Relaxed structures from a DFT study of C at the coincidence interface of Mo(110) with N-terminated WC-type TaN(0001)

They can include metastable forms and reference structures, such as a clean host or a free molecule. Learned potentials proposed many of the starting structures, and made any amorphous part.

A periodic cell (Mo89N56Ta42), relaxed in r2SCAN with the first 43 atoms held:
187
Lattice="0 7.7175 0 -13.6428 0 0 0.6107 1.8029 22.695" pbc="T T T"
Ta -2.503 2.002 19.205
Ta -5.38 2.527 19.199
Ta -0.578 4.255 19.222
Ta -3.467 4.739 19.202
Ta -6.343 5.292 19.223
Ta -1.54 6.986 19.209
Ta -4.421 7.488 19.194
Ta -7.311 8.058 19.226
Ta 0.396 9.234 19.241
Ta -8.296 3.112 19.259
Ta -11.268 3.704 19.316
Ta -9.288 5.874 19.284
Ta -12.262 6.477 19.276
Ta -10.272 8.638 19.3
N -6.949 1.996 20.497
N -7.91 4.771 20.52
N -5.987 6.945 20.514
N -8.869 7.511 20.513
N -9.873 2.564 20.58
N -13.005 3.226 20.629
N -2.207 3.646 20.614
N -5.044 4.138 20.58
N -0.305 5.943 20.621
N -3.147 6.373 20.606
N -12.034 8.201 20.637
N -1.248 8.647 20.626
N -4.09 9.1 20.596
N -10.993 5.407 20.696
Mo -2.553 1.939 22.058
Mo -5.4 2.187 22.071
Mo -0.736 4.326 22.074
Mo -3.5 4.634 22.053
Mo -12.505 6.724 22.143
Mo -1.613 6.983 22.061
Mo -4.436 7.294 22.051
Mo 0.211 9.377 22.099
Mo -10.798 1.793 22.237
Mo -8.129 2.03 22.219
Mo -9.119 4.539 22.16
Mo -6.352 4.677 22.176
Mo -9.86 7.12 22.222
Mo -7.203 7.239 22.205
Mo -11.783 4.179 22.285
Mo -2.374 1.403 1.63
Mo -7.855 1.485 1.622
Mo -5.093 1.485 1.608
Mo -3.273 4.011 1.608
Mo -6.009 4.06 1.604
Mo -1.459 6.508 1.64
Mo -6.919 6.634 1.624
Mo -4.185 6.611 1.6
Mo -11.496 3.928 1.745
Mo -0.557 3.909 1.679
Mo -8.783 4.028 1.654
Mo -12.416 6.47 1.734
Mo -9.679 6.58 1.734
Mo -13.321 1.315 1.756
Mo -10.59 1.394 1.76
Mo -9.654 2.694 3.934
Mo -6.932 2.749 3.874
Mo -1.494 2.73 3.91
Mo -4.209 2.753 3.857
Mo -13.316 5.273 3.941
Mo -10.568 5.263 3.947
Mo -7.836 5.299 3.89
Mo -5.112 5.33 3.862
Mo -2.397 5.309 3.885
Mo -8.744 7.854 3.923
Mo -6.023 7.904 3.863
Mo -3.301 7.887 3.87
Mo -0.584 7.857 3.93
Mo -12.409 2.696 3.966
Mo -11.487 7.834 3.967
Mo -7.833 1.406 6.121
Mo -5.12 1.436 6.074
Mo -2.392 1.46 6.107
Mo -8.747 3.974 6.133
Mo -6.027 3.996 6.069
Mo -3.295 4.03 6.098
Mo -9.662 6.546 6.14
Mo -6.929 6.558 6.093
Mo -4.21 6.592 6.089
Mo -1.49 6.606 6.134
Mo -13.318 1.443 6.169
Mo -10.579 1.406 6.154
Mo -11.493 3.988 6.162
Mo -0.586 4.029 6.158
Mo -12.408 6.572 6.169
Mo -9.657 2.609 8.349
Mo -4.2 2.785 8.278
Mo -7.857 5.185 8.328
Mo -5.124 5.289 8.299
Mo -8.761 7.751 8.332
Mo -6.042 7.804 8.347
Mo -3.298 7.979 8.325
Mo -6.946 2.628 8.355
Mo -12.366 2.692 8.414
Mo -1.478 2.827 8.399
Mo -10.552 5.195 8.376
Mo -13.284 5.314 8.417
Mo -2.395 5.416 8.374
Mo -11.454 7.795 8.399
Mo -0.56 7.933 8.412
Mo -10.268 1.031 10.64
Mo -13.167 1.425 10.632
Mo -2.434 1.795 10.607
Mo -5.342 2.54 10.63
Mo -8.336 3.242 10.646
Mo -11.238 3.748 10.64
Mo -0.489 4.109 10.621
Mo -3.409 4.562 10.626
Mo -6.352 5.379 10.639
Mo -9.304 6.009 10.641
Mo -12.206 6.45 10.639
Mo -1.459 6.799 10.611
Mo -4.367 7.379 10.633
Mo -7.351 8.177 10.648
N -4.109 1.394 12.009
N -2.131 3.585 12.032
N -5.106 4.201 12.031
N -3.113 6.333 12.018
N -1.156 8.563 12.045
N -7.065 2.068 12.063
N -9.954 2.638 12.069
N -12.854 3.11 12.065
N -8.031 4.844 12.068
N -10.917 5.377 12.067
N -0.183 5.833 12.058
N -6.091 7 12.05
N -8.993 7.606 12.069
N -11.884 8.105 12.066
Ta -2.483 1.967 13.442
Ta -5.416 2.553 13.448
Ta -3.46 4.725 13.443
Ta -1.504 6.936 13.45
Ta -4.437 7.495 13.444
Ta -13.198 1.455 13.468
Ta -8.34 3.152 13.476
Ta -11.253 3.692 13.482
Ta -0.528 4.194 13.459
Ta -6.393 5.33 13.458
Ta -9.311 5.91 13.481
Ta -12.225 6.433 13.476
Ta -7.367 8.103 13.468
Ta -10.283 8.663 13.482
N -4.108 1.441 14.88
N -7.036 2.023 14.909
N -9.96 2.587 14.935
N -12.872 3.118 14.919
N -2.155 3.644 14.886
N -5.085 4.205 14.888
N -8.013 4.787 14.921
N -10.931 5.338 14.935
N -0.203 5.864 14.907
N -3.131 6.398 14.881
N -6.06 6.972 14.898
N -8.988 7.547 14.929
N -11.901 8.087 14.928
N -1.179 8.612 14.894
Ta -2.483 1.999 16.324
Ta -5.408 2.55 16.326
Ta -0.534 4.218 16.345
Ta -3.458 4.751 16.322
Ta -6.384 5.312 16.34
Ta -1.509 6.966 16.332
Ta -4.432 7.507 16.32
Ta 0.44 1.469 16.358
Ta -8.335 3.121 16.367
Ta -11.257 3.681 16.39
Ta -9.31 5.881 16.38
Ta -12.23 6.435 16.375
Ta -7.36 8.075 16.35
Ta -10.284 8.641 16.386
N -4.1 1.438 17.747
N -7.023 2.005 17.767
N -9.96 2.575 17.827
N -12.885 3.143 17.806
N -2.163 3.658 17.761
N -5.073 4.196 17.755
N -8.003 4.769 17.789
N -10.941 5.337 17.838
N -0.217 5.89 17.787
N -3.131 6.403 17.75
N -6.044 6.955 17.756
N -8.984 7.527 17.803
N -11.914 8.102 17.818
N -1.191 8.632 17.771

A slab (CMo89N56Ta42), relaxed in r2SCAN with the first 43 atoms held:
188
Lattice="0 7.7175 0 -13.6428 0 0 0 0 34.03" pbc="T T F"
Ta -7.311 0.34 13.397
Ta -13.247 1.516 13.412
Ta -2.503 2.002 13.376
Ta -5.38 2.527 13.371
Ta -8.296 3.112 13.43
Ta -0.578 4.255 13.393
Ta -3.467 4.739 13.373
Ta -6.343 5.292 13.394
Ta -12.262 6.477 13.447
Ta -1.54 6.986 13.381
Ta -4.421 7.488 13.366
Ta -10.272 0.92 13.471
Ta -11.268 3.704 13.487
Ta -9.288 5.874 13.455
N -6.949 1.996 14.668
N -7.91 4.771 14.691
N -5.987 6.945 14.685
N -8.869 7.511 14.684
N -12.034 0.483 14.808
N -1.248 0.929 14.797
N -4.09 1.382 14.767
N -9.873 2.564 14.752
N -13.005 3.226 14.801
N -2.207 3.646 14.785
N -5.044 4.138 14.751
N -0.305 5.943 14.792
N -3.147 6.373 14.777
N -10.993 5.407 14.867
Mo -2.553 1.939 16.229
Mo -5.4 2.187 16.242
Mo -0.736 4.326 16.245
Mo -3.5 4.634 16.224
Mo -1.613 6.983 16.233
Mo -4.436 7.294 16.222
Mo -13.432 1.659 16.27
Mo -9.119 4.539 16.331
Mo -6.352 4.677 16.347
Mo -12.505 6.724 16.314
Mo -10.798 1.793 16.408
Mo -8.129 2.03 16.39
Mo -9.86 7.12 16.394
Mo -7.203 7.239 16.376
Mo -11.783 4.179 16.456
N -1.13 0.949 6.517
N -4.055 1.506 6.498
N -6.982 2.056 6.526
N -12.825 3.148 6.547
N -2.104 3.708 6.507
N -5.03 4.263 6.503
N -7.956 4.809 6.542
N -0.157 5.907 6.531
N -3.079 6.466 6.499
N -6.007 7.019 6.512
N -11.853 0.388 6.557
N -9.904 2.596 6.564
N -10.878 5.349 6.565
N -8.931 7.561 6.554
Ta -2.457 2.037 7.529
Ta -5.387 2.59 7.528
Ta -3.432 4.795 7.524
Ta -6.365 5.345 7.542
Ta -1.482 6.996 7.541
Ta -4.41 7.551 7.521
Ta -7.344 0.38 7.556
Ta -10.271 0.921 7.597
Ta -13.181 1.476 7.572
Ta -8.321 3.133 7.576
Ta -11.241 3.676 7.599
Ta -0.509 4.236 7.557
Ta -9.297 5.885 7.591
Ta -12.211 6.433 7.587
N -1.173 0.915 9.124
N -4.11 1.458 9.104
N -7.05 2.009 9.132
N -2.151 3.668 9.113
N -5.091 4.213 9.109
N -8.026 4.767 9.15
N -0.197 5.879 9.139
N -3.129 6.421 9.106
N -6.071 6.968 9.118
N -11.9 0.367 9.166
N -9.968 2.568 9.173
N -12.867 3.125 9.156
N -10.934 5.325 9.175
N -8.999 7.526 9.162
Ta -7.361 0.352 10.521
Ta -13.203 1.473 10.536
Ta -2.483 2.011 10.494
Ta -5.409 2.554 10.493
Ta -8.336 3.112 10.542
Ta -0.534 4.226 10.519
Ta -3.458 4.762 10.489
Ta -6.385 5.311 10.509
Ta -1.508 6.977 10.504
Ta -4.433 7.515 10.487
Ta -10.284 0.916 10.566
Ta -11.256 3.676 10.572
Ta -9.31 5.872 10.559
Ta -12.229 6.434 10.555
N -4.101 1.441 11.929
N -2.164 3.663 11.944
N -5.073 4.197 11.937
N -3.132 6.407 11.932
N -6.044 6.954 11.939
N -11.914 0.385 12.007
N -1.191 0.92 11.956
N -7.022 2.002 11.95
N -9.959 2.572 12.016
N -12.885 3.145 11.994
N -8.001 4.765 11.974
N -10.94 5.336 12.027
N -0.218 5.894 11.973
N -8.981 7.523 11.99
Mo -0.848 0.586 18.503
Mo -6.304 0.712 18.495
Mo -3.576 0.688 18.474
Mo -1.767 3.2 18.49
Mo -7.24 3.281 18.495
Mo -4.484 3.281 18.483
Mo -13.589 5.704 18.541
Mo -8.166 5.826 18.528
Mo -2.666 5.806 18.478
Mo -5.4 5.856 18.477
Mo -11.8 0.552 18.597
Mo -9.062 0.659 18.604
Mo -12.708 3.113 18.617
Mo -9.971 3.195 18.626
Mo -10.879 5.727 18.606
Mo -5.417 1.983 20.741
Mo -2.697 1.956 20.742
Mo -3.6 4.54 20.725
Mo -4.503 7.125 20.732
Mo -1.788 7.086 20.741
Mo -13.618 1.926 20.775
Mo -10.868 1.916 20.813
Mo -8.124 1.937 20.785
Mo -11.793 4.49 20.809
Mo -9.036 4.5 20.793
Mo -6.318 4.547 20.761
Mo -0.885 4.509 20.761
Mo -12.701 7.06 20.785
Mo -9.944 7.063 20.808
Mo -7.215 7.099 20.769
Mo -11.794 0.635 23.001
Mo -9.054 0.628 22.998
Mo -6.322 0.653 22.997
Mo -3.598 0.67 22.953
Mo -0.88 0.652 22.979
Mo -12.703 3.213 22.997
Mo -9.956 3.214 23.005
Mo -7.228 3.223 23.001
Mo -4.523 3.229 22.993
Mo -1.801 3.234 22.986
Mo -13.619 5.794 22.989
Mo -10.869 5.777 23.021
Mo -8.126 5.794 23.032
Mo -5.419 5.799 22.975
Mo -2.703 5.802 22.964
Mo -13.613 1.939 25.231
Mo -10.882 1.915 25.234
Mo -8.144 1.884 25.192
Mo -2.697 1.961 25.226
Mo -11.793 4.5 25.232
Mo -3.608 4.548 25.232
Mo -0.871 4.517 25.218
Mo -12.698 7.077 25.237
Mo -4.502 7.128 25.172
Mo -1.781 7.101 25.214
Mo -5.413 1.947 25.253
Mo -9.044 4.466 25.259
Mo -6.322 4.507 25.257
Mo -9.96 7.056 25.254
Mo -7.228 7.064 25.264
Mo -9.99 3.173 27.348
Mo -4.501 3.366 27.308
Mo -8.148 5.635 27.32
Mo -2.673 5.838 27.332
Mo -11.771 0.62 27.374
Mo -9.169 0.574 27.39
Mo -3.497 0.721 27.377
Mo -0.9 0.68 27.363
Mo -7.326 2.769 27.381
Mo -12.721 3.197 27.363
Mo -1.76 3.276 27.359
Mo -10.906 5.733 27.369
Mo -13.592 5.821 27.359
Mo -5.316 6.238 27.371
C -6.322 4.504 27.622

A slab (CMo89N56Ta42), relaxed in r2SCAN with the first 43 atoms held:
188
Lattice="0 7.7175 0 -13.6428 0 0 0 0 34.03" pbc="T T F"
Ta -7.311 0.34 13.397
Ta -13.247 1.516 13.412
Ta -2.503 2.002 13.376
Ta -5.38 2.527 13.371
Ta -8.296 3.112 13.43
Ta -0.578 4.255 13.393
Ta -3.467 4.739 13.373
Ta -6.343 5.292 13.394
Ta -12.262 6.477 13.447
Ta -1.54 6.986 13.381
Ta -4.421 7.488 13.366
Ta -10.272 0.92 13.471
Ta -11.268 3.704 13.487
Ta -9.288 5.874 13.455
N -6.949 1.996 14.668
N -7.91 4.771 14.691
N -5.987 6.945 14.685
N -8.869 7.511 14.684
N -12.034 0.483 14.808
N -1.248 0.929 14.797
N -4.09 1.382 14.767
N -9.873 2.564 14.752
N -13.005 3.226 14.801
N -2.207 3.646 14.785
N -5.044 4.138 14.751
N -0.305 5.943 14.792
N -3.147 6.373 14.777
N -10.993 5.407 14.867
Mo -2.553 1.939 16.229
Mo -5.4 2.187 16.242
Mo -0.736 4.326 16.245
Mo -3.5 4.634 16.224
Mo -1.613 6.983 16.233
Mo -4.436 7.294 16.222
Mo -13.432 1.659 16.27
Mo -9.119 4.539 16.331
Mo -6.352 4.677 16.347
Mo -12.505 6.724 16.314
Mo -10.798 1.793 16.408
Mo -8.129 2.03 16.39
Mo -9.86 7.12 16.394
Mo -7.203 7.239 16.376
Mo -11.783 4.179 16.456
N -1.131 0.949 6.517
N -4.055 1.506 6.498
N -6.982 2.056 6.526
N -12.826 3.148 6.547
N -2.104 3.708 6.507
N -5.031 4.263 6.503
N -7.956 4.809 6.543
N -0.157 5.907 6.531
N -3.079 6.466 6.499
N -6.007 7.019 6.512
N -11.853 0.388 6.557
N -9.904 2.596 6.564
N -10.878 5.349 6.565
N -8.931 7.561 6.554
Ta -2.457 2.037 7.529
Ta -5.387 2.59 7.528
Ta -3.432 4.795 7.524
Ta -6.365 5.344 7.542
Ta -1.482 6.996 7.541
Ta -4.41 7.551 7.521
Ta -7.344 0.38 7.557
Ta -10.27 0.921 7.597
Ta -13.181 1.476 7.572
Ta -8.321 3.133 7.576
Ta -11.241 3.676 7.6
Ta -0.509 4.236 7.557
Ta -9.296 5.885 7.591
Ta -12.211 6.433 7.588
N -1.173 0.915 9.124
N -4.11 1.458 9.104
N -7.05 2.009 9.132
N -2.151 3.668 9.113
N -5.091 4.213 9.109
N -8.026 4.767 9.15
N -0.197 5.879 9.139
N -3.129 6.421 9.106
N -6.071 6.968 9.118
N -11.9 0.367 9.166
N -9.968 2.568 9.173
N -12.867 3.125 9.156
N -10.934 5.325 9.175
N -8.999 7.526 9.162
Ta -7.361 0.352 10.521
Ta -13.203 1.473 10.536
Ta -2.483 2.011 10.494
Ta -5.409 2.554 10.493
Ta -8.336 3.112 10.542
Ta -0.533 4.226 10.519
Ta -3.458 4.762 10.489
Ta -6.385 5.311 10.509
Ta -1.508 6.977 10.504
Ta -4.433 7.515 10.487
Ta -10.284 0.916 10.566
Ta -11.256 3.676 10.572
Ta -9.31 5.872 10.559
Ta -12.229 6.434 10.555
N -4.101 1.441 11.929
N -2.164 3.663 11.944
N -5.073 4.197 11.937
N -3.132 6.407 11.933
N -6.044 6.954 11.939
N -11.914 0.385 12.007
N -1.191 0.92 11.956
N -7.022 2.002 11.95
N -9.959 2.572 12.016
N -12.885 3.145 11.994
N -8.001 4.765 11.974
N -10.94 5.336 12.027
N -0.218 5.893 11.973
N -8.982 7.523 11.99
Mo -0.843 0.588 18.504
Mo -6.302 0.714 18.495
Mo -3.573 0.691 18.472
Mo -1.763 3.2 18.494
Mo -7.242 3.283 18.494
Mo -4.481 3.281 18.479
Mo -13.587 5.706 18.545
Mo -8.167 5.83 18.525
Mo -2.661 5.808 18.478
Mo -5.396 5.858 18.477
Mo -11.799 0.554 18.596
Mo -9.063 0.662 18.607
Mo -12.709 3.117 18.62
Mo -9.974 3.196 18.624
Mo -10.879 5.73 18.611
Mo -2.685 1.949 20.73
Mo -5.413 1.982 20.738
Mo -3.6 4.538 20.725
Mo -6.313 4.553 20.749
Mo -4.5 7.118 20.736
Mo -13.612 1.922 20.773
Mo -10.871 1.926 20.817
Mo -8.128 1.951 20.786
Mo -11.79 4.493 20.818
Mo -9.036 4.507 20.8
Mo -0.881 4.509 20.77
Mo -12.697 7.061 20.791
Mo -9.946 7.076 20.802
Mo -7.216 7.103 20.757
Mo -1.784 7.084 20.751
Mo -11.786 0.644 23.006
Mo -3.609 0.642 22.97
Mo -0.885 0.629 22.984
Mo -9.037 0.67 22.998
Mo -6.318 0.664 22.982
Mo -12.698 3.222 23.015
Mo -9.961 3.234 23.031
Mo -4.505 3.226 22.959
Mo -1.796 3.22 22.968
Mo -7.226 3.25 23.008
Mo -13.608 5.781 23.012
Mo -10.874 5.791 23.025
Mo -8.134 5.805 23.001
Mo -5.414 5.806 22.969
Mo -2.693 5.788 22.977
Mo -5.412 1.948 25.208
Mo -2.71 1.92 25.21
Mo -0.002 1.889 25.192
Mo -8.13 1.974 25.242
Mo -6.298 4.521 25.218
Mo -3.625 4.525 25.209
Mo -0.873 4.481 25.242
Mo -1.793 7.05 25.234
Mo -9.916 7.137 25.2
Mo -7.191 7.087 25.223
Mo -4.509 7.074 25.224
Mo -10.885 1.954 25.26
Mo -11.783 4.515 25.285
Mo -9.04 4.549 25.272
Mo -12.682 7.068 25.266
Mo -6.314 0.716 27.332
Mo -3.621 0.676 27.317
Mo -7.2 3.207 27.322
Mo -4.507 3.209 27.329
Mo -1.895 3.226 27.346
Mo -8.051 5.819 27.322
Mo -2.668 5.766 27.34
Mo -11.778 0.645 27.368
Mo -0.961 0.587 27.365
Mo -8.951 0.72 27.373
Mo -12.914 2.929 27.417
Mo -10.005 3.266 27.361
Mo -13.588 5.732 27.357
Mo -10.635 6.078 27.413
C -11.782 4.508 27.783

A slab (CMo89N56Ta42), relaxed in r2SCAN with the first 43 atoms held:
188
Lattice="0 7.7175 0 -13.6428 0 0 0 0 34.03" pbc="T T F"
Ta -7.311 0.34 13.397
Ta -13.247 1.516 13.412
Ta -2.503 2.002 13.376
Ta -5.38 2.527 13.371
Ta -8.296 3.112 13.43
Ta -0.578 4.255 13.393
Ta -3.467 4.739 13.373
Ta -6.343 5.292 13.394
Ta -12.262 6.477 13.447
Ta -1.54 6.986 13.381
Ta -4.421 7.488 13.366
Ta -10.272 0.92 13.471
Ta -11.268 3.704 13.487
Ta -9.288 5.874 13.455
N -6.949 1.996 14.668
N -7.91 4.771 14.691
N -5.987 6.945 14.685
N -8.869 7.511 14.684
N -12.034 0.483 14.808
N -1.248 0.929 14.797
N -4.09 1.382 14.767
N -9.873 2.564 14.752
N -13.005 3.226 14.801
N -2.207 3.646 14.785
N -5.044 4.138 14.751
N -0.305 5.943 14.792
N -3.147 6.373 14.777
N -10.993 5.407 14.867
Mo -2.553 1.939 16.229
Mo -5.4 2.187 16.242
Mo -0.736 4.326 16.245
Mo -3.5 4.634 16.224
Mo -1.613 6.983 16.233
Mo -4.436 7.294 16.222
Mo -13.432 1.659 16.27
Mo -9.119 4.539 16.331
Mo -6.352 4.677 16.347
Mo -12.505 6.724 16.314
Mo -10.798 1.793 16.408
Mo -8.129 2.03 16.39
Mo -9.86 7.12 16.394
Mo -7.203 7.239 16.376
Mo -11.783 4.179 16.456
N -1.131 0.949 6.517
N -4.055 1.506 6.498
N -6.982 2.056 6.526
N -12.826 3.148 6.547
N -2.105 3.709 6.507
N -5.031 4.263 6.503
N -7.956 4.81 6.543
N -0.157 5.908 6.531
N -3.079 6.466 6.499
N -6.007 7.019 6.512
N -11.853 0.388 6.557
N -9.904 2.596 6.564
N -10.878 5.349 6.565
N -8.931 7.561 6.554
Ta -2.457 2.038 7.529
Ta -5.387 2.59 7.528
Ta -3.433 4.795 7.524
Ta -6.365 5.345 7.542
Ta -1.482 6.996 7.541
Ta -4.41 7.552 7.521
Ta -7.344 0.38 7.556
Ta -10.271 0.921 7.597
Ta -13.181 1.476 7.572
Ta -8.321 3.133 7.576
Ta -11.241 3.676 7.6
Ta -0.509 4.236 7.557
Ta -9.296 5.885 7.591
Ta -12.211 6.433 7.588
N -1.173 0.915 9.124
N -4.11 1.458 9.104
N -7.05 2.009 9.132
N -2.151 3.668 9.113
N -5.091 4.213 9.109
N -8.026 4.768 9.15
N -0.197 5.879 9.139
N -3.129 6.421 9.106
N -6.071 6.968 9.118
N -11.9 0.367 9.166
N -9.968 2.568 9.173
N -12.867 3.125 9.156
N -10.934 5.325 9.175
N -8.999 7.526 9.162
Ta -7.361 0.352 10.521
Ta -13.203 1.473 10.536
Ta -2.483 2.011 10.494
Ta -5.409 2.554 10.493
Ta -8.336 3.112 10.542
Ta -0.534 4.226 10.519
Ta -3.458 4.762 10.489
Ta -6.385 5.311 10.509
Ta -1.508 6.977 10.504
Ta -4.433 7.515 10.487
Ta -10.284 0.916 10.566
Ta -11.256 3.676 10.572
Ta -9.31 5.872 10.559
Ta -12.229 6.434 10.555
N -4.101 1.441 11.929
N -2.164 3.663 11.944
N -5.073 4.197 11.937
N -3.132 6.407 11.933
N -6.044 6.954 11.939
N -11.914 0.385 12.007
N -1.191 0.92 11.956
N -7.023 2.002 11.95
N -9.959 2.572 12.016
N -12.885 3.145 11.994
N -8.001 4.765 11.974
N -10.94 5.335 12.027
N -0.218 5.894 11.973
N -8.981 7.523 11.99
Mo -0.846 0.586 18.502
Mo -6.307 0.712 18.494
Mo -3.574 0.687 18.471
Mo -1.765 3.199 18.492
Mo -7.242 3.283 18.495
Mo -4.483 3.28 18.482
Mo -13.588 5.705 18.543
Mo -8.169 5.827 18.525
Mo -2.664 5.805 18.477
Mo -5.402 5.855 18.474
Mo -11.802 0.551 18.596
Mo -9.064 0.662 18.607
Mo -12.708 3.112 18.621
Mo -9.975 3.196 18.628
Mo -10.881 5.729 18.612
Mo -2.685 1.949 20.733
Mo -5.418 1.977 20.739
Mo -3.603 4.536 20.72
Mo -4.502 7.117 20.73
Mo -1.782 7.085 20.746
Mo -13.611 1.927 20.775
Mo -10.87 1.922 20.82
Mo -8.129 1.942 20.79
Mo -11.798 4.494 20.818
Mo -9.04 4.502 20.798
Mo -6.323 4.547 20.756
Mo -0.881 4.512 20.76
Mo -12.702 7.067 20.794
Mo -9.955 7.067 20.806
Mo -7.222 7.1 20.768
Mo -3.6 0.637 22.95
Mo -4.514 3.198 22.947
Mo -11.794 0.649 23.015
Mo -6.324 0.647 22.98
Mo -0.885 0.642 23
Mo -9.049 0.664 23.007
Mo -12.704 3.233 23.01
Mo -9.964 3.23 23.012
Mo -7.222 3.243 23.013
Mo -1.79 3.213 22.966
Mo -13.623 5.802 23.015
Mo -10.873 5.806 23.029
Mo -8.138 5.806 23.016
Mo -5.432 5.785 22.966
Mo -2.694 5.795 22.951
Mo -3.633 4.477 25.113
Mo -4.504 7.074 25.148
Mo -8.138 1.929 25.186
Mo -5.427 1.924 25.208
Mo -2.694 1.943 25.218
Mo -13.595 1.977 25.221
Mo -0.909 4.526 25.24
Mo -9.962 7.079 25.235
Mo -7.212 7.065 25.227
Mo -10.858 1.932 25.268
Mo -11.792 4.534 25.262
Mo -9.024 4.494 25.259
Mo -6.302 4.505 25.284
Mo -12.719 7.102 25.28
Mo -1.82 7.099 25.271
Mo -1.821 3.253 27.337
Mo -8.223 5.706 27.332
Mo -0.145 5.826 27.342
Mo -11.728 0.637 27.378
Mo -8.976 0.592 27.356
Mo -3.656 0.659 27.376
Mo -0.735 0.905 27.414
Mo -9.965 3.2 27.355
Mo -4.486 3.179 27.375
Mo -12.634 3.281 27.378
Mo -3.269 5.578 27.359
Mo -10.852 5.792 27.362
Mo -6.748 1.801 27.52
Mo -5.856 7.127 27.514
C -1.93 7.01 27.685
